Relaxed point defects in Bi2GeSe4 (R3m)

Each is one defect in a periodic cell, named by the atoms that it adds and removes. Nearby atoms may have rearranged, and its site needn't be the most stable one. Unless it was free, the lattice is the bulk crystal's, which may come from another functional.

Se in place of one Bi atom (Bi13Ge7Se29, charge +1), loosely relaxed in r2SCAN+rVV10:
49
Lattice="-10.1702 3.523 0 -2.034 10.5691 0 -2.034 -1.1743 -13.3319" pbc="T T T"
Bi -8.18 2.427 -13.258
Bi -6.073 5.922 -13.251
Bi -12.243 9.42 -13.258
Bi -8.106 9.471 -13.218
Se -6.067 3.493 -11.553
Se -3.979 -0.009 -11.469
Se -10.195 3.498 -11.489
Se -12.193 7.043 -11.461
Se -8.214 7.032 -11.458
Se -10.134 10.548 -11.446
Se -4.052 6.958 -11.344
Bi -5.998 1.153 -9.476
Bi -2.036 1.173 -9.451
Bi -8.155 4.653 -9.497
Bi -6.08 8.212 -9.484
Bi -4.038 4.757 -9.434
Bi -10.156 8.21 -9.402
Bi -12.194 11.776 -9.447
Se -8.08 2.323 -7.916
Se -4.009 2.289 -7.862
Se -10.11 5.825 -7.891
Se -6.112 5.873 -7.918
Se -12.184 9.422 -7.862
Se -8.091 9.402 -7.902
Se -4.059 9.379 -7.9
Se -2.015 3.501 -5.123
Se -8.123 7.048 -5.061
Se -10.18 3.396 -5.014
Se -6.11 3.429 -4.962
Se -4.209 7.075 -4.968
Se -6.13 10.591 -4.951
Se -10.171 10.286 -4.817
Ge -10.173 7.968 -4.15
Ge -1.955 1.121 -3.771
Ge -8.164 4.561 -3.766
Ge -4.13 4.712 -3.766
Ge -6.126 8.295 -3.722
Ge -12.334 11.666 -3.744
Ge -8.051 11.713 -3.674
Se -10.176 6.561 -2.156
Se -3.947 9.476 -1.665
Se -10.338 12.993 -1.655
Se -4.093 2.355 -1.606
Se -6.073 5.897 -1.601
Se -2.104 5.937 -1.577
Se -8.105 9.492 -1.528
Se -10.183 3.456 -0.537
Bi -2.001 3.518 -0.09
Bi -8.157 7.071 -0.057

Se in place of one Ge atom (Bi14Ge6Se29, charge +2), loosely relaxed in r2SCAN+rVV10:
49
Lattice="-10.1702 3.523 0 -2.034 10.5691 0 -2.034 -1.1743 -13.3319" pbc="T T T"
Bi -4.068 2.353 -13.33
Se -4.058 0.01 -11.451
Se -10.173 3.541 -11.464
Se -6.087 3.536 -11.46
Se -12.184 7.056 -11.469
Se -8.124 7.05 -11.475
Se -4.061 7.049 -11.446
Se -10.144 10.561 -11.449
Bi -10.137 8.242 -9.457
Bi -12.176 11.758 -9.457
Bi -6.076 1.194 -9.432
Bi -2.003 1.179 -9.434
Bi -8.122 4.712 -9.436
Bi -4.043 4.714 -9.442
Bi -6.077 8.223 -9.443
Se -8.106 2.369 -7.872
Se -4.026 2.366 -7.868
Se -10.134 5.888 -7.867
Se -6.067 5.874 -7.869
Se -12.152 9.411 -7.891
Se -8.102 9.409 -7.874
Se -4.031 9.396 -7.867
Se -8.177 7.082 -5.077
Se -6.226 10.622 -5.065
Se -6.119 3.448 -5.002
Se -10.156 3.486 -5.033
Se -2.029 3.526 -4.981
Se -3.997 6.877 -5.047
Se -10.236 10.578 -5.031
Se -6.159 8.224 -4.384
Ge -1.977 1.157 -3.8
Ge -8.115 4.596 -3.8
Ge -4.062 4.585 -3.762
Ge -10.277 8.304 -3.751
Ge -12.22 11.731 -3.805
Ge -8.28 11.737 -3.774
Se -6.1 5.875 -1.652
Se -8.149 9.41 -1.651
Se -4.089 9.399 -1.663
Se -10.182 12.952 -1.666
Se -4.077 2.371 -1.634
Se -10.195 5.865 -1.642
Se -2.02 5.876 -1.639
Bi -6.1 3.555 -0.017
Bi -8.133 7.052 -0.026
Bi -4.072 7.06 -0.022
Bi -10.15 10.571 -0.012
Bi -6.105 10.578 -0.027
Bi -2.064 10.57 -0.019

Se in place of one Ge atom (Bi14Ge6Se29, charge +1, atomic moments summing to 0.7 μB), relaxed in r2SCAN+rVV10:
49
Lattice="-10.1702 3.523 0 -2.034 10.5691 0 -2.034 -1.1743 -13.3319" pbc="T T T"
Bi -4.073 2.358 -13.325
Se -4.066 0.005 -11.43
Se -10.175 3.533 -11.447
Se -6.094 3.533 -11.439
Se -8.117 7.045 -11.436
Se -12.199 7.057 -11.449
Se -4.065 7.052 -11.423
Se -10.153 10.57 -11.436
Bi -10.151 8.235 -9.455
Bi -6.085 1.193 -9.421
Bi -2.015 1.178 -9.432
Bi -8.124 4.707 -9.428
Bi -4.049 4.713 -9.44
Bi -6.084 8.225 -9.416
Bi -12.179 11.751 -9.442
Se -8.114 2.36 -7.858
Se -4.032 2.367 -7.866
Se -10.145 5.88 -7.867
Se -6.074 5.867 -7.857
Se -12.157 9.397 -7.882
Se -8.13 9.412 -7.871
Se -4.024 9.404 -7.864
Se -3.819 6.849 -5.122
Se -8.338 6.997 -5.104
Se -6.184 10.745 -5.146
Se -10.172 3.475 -5.002
Se -6.124 3.485 -4.996
Se -2.028 3.514 -4.964
Se -10.177 10.57 -5.023
Se -6.156 8.232 -4.726
Ge -2.026 1.151 -3.784
Ge -8.162 4.616 -3.789
Ge -4.035 4.666 -3.766
Ge -10.231 8.249 -3.756
Ge -12.176 11.664 -3.809
Ge -8.202 11.773 -3.787
Se -4.105 9.394 -1.652
Se -4.079 2.36 -1.619
Se -10.188 5.875 -1.619
Se -6.11 5.902 -1.637
Se -2.043 5.885 -1.618
Se -8.14 9.401 -1.641
Se -10.185 12.949 -1.631
Bi -6.108 3.568 -0.014
Bi -8.137 7.053 -0.013
Bi -4.075 7.064 -0.002
Bi -10.142 10.57 -0.005
Bi -6.103 10.576 -0.018
Bi -2.071 10.558 -0.011

Ge in place of one Se atom (Bi14Ge8Se27, charge -2), relaxed in r2SCAN+rVV10:
49
Lattice="-10.1702 3.523 0 -2.034 10.5691 0 -2.034 -1.1743 -13.3319" pbc="T T T"
Bi -8.133 2.378 -13.302
Bi -4.093 2.379 -13.319
Bi -10.178 5.863 -13.325
Bi -12.189 9.431 -13.316
Se -4.052 0.008 -11.412
Se -10.128 3.547 -11.387
Se -6.08 3.49 -11.383
Se -4.055 7.046 -11.409
Se -12.196 7.056 -11.449
Se -8.134 7.061 -11.433
Se -10.208 10.611 -11.387
Bi -6.086 1.208 -9.479
Bi -2.022 1.159 -9.455
Bi -8.131 4.704 -9.485
Bi -10.128 8.239 -9.458
Bi -12.163 11.746 -9.485
Bi -4.055 4.727 -9.434
Bi -6.086 8.233 -9.444
Se -4.032 2.349 -7.878
Se -8.098 2.364 -7.874
Se -10.126 5.894 -7.885
Se -6.058 5.883 -7.869
Se -12.165 9.408 -7.872
Se -8.112 9.378 -7.872
Se -4.056 9.415 -7.885
Se -10.215 3.492 -5.066
Se -4.092 7.04 -5.054
Se -6.132 10.509 -5.07
Se -6.116 3.493 -5.015
Se -2.069 3.506 -5.002
Se -8.147 6.988 -4.987
Se -10.181 10.539 -4.98
Ge -2.058 1.026 -3.833
Ge -8.144 4.675 -3.813
Ge -4.062 4.661 -3.814
Ge -10.188 8.184 -3.813
Ge -6.044 8.217 -3.817
Ge -8.164 11.691 -3.823
Ge -12.312 11.778 -3.808
Ge -4.084 9.423 -1.926
Se -4.085 2.415 -1.642
Se -10.202 5.913 -1.636
Se -6.143 5.885 -1.647
Se -2.011 5.889 -1.633
Se -8.17 9.384 -1.629
Se -10.149 12.934 -1.637
Bi -4.073 7.212 -0.209
Bi -5.979 10.515 -0.214
Bi -2.164 10.52 -0.199
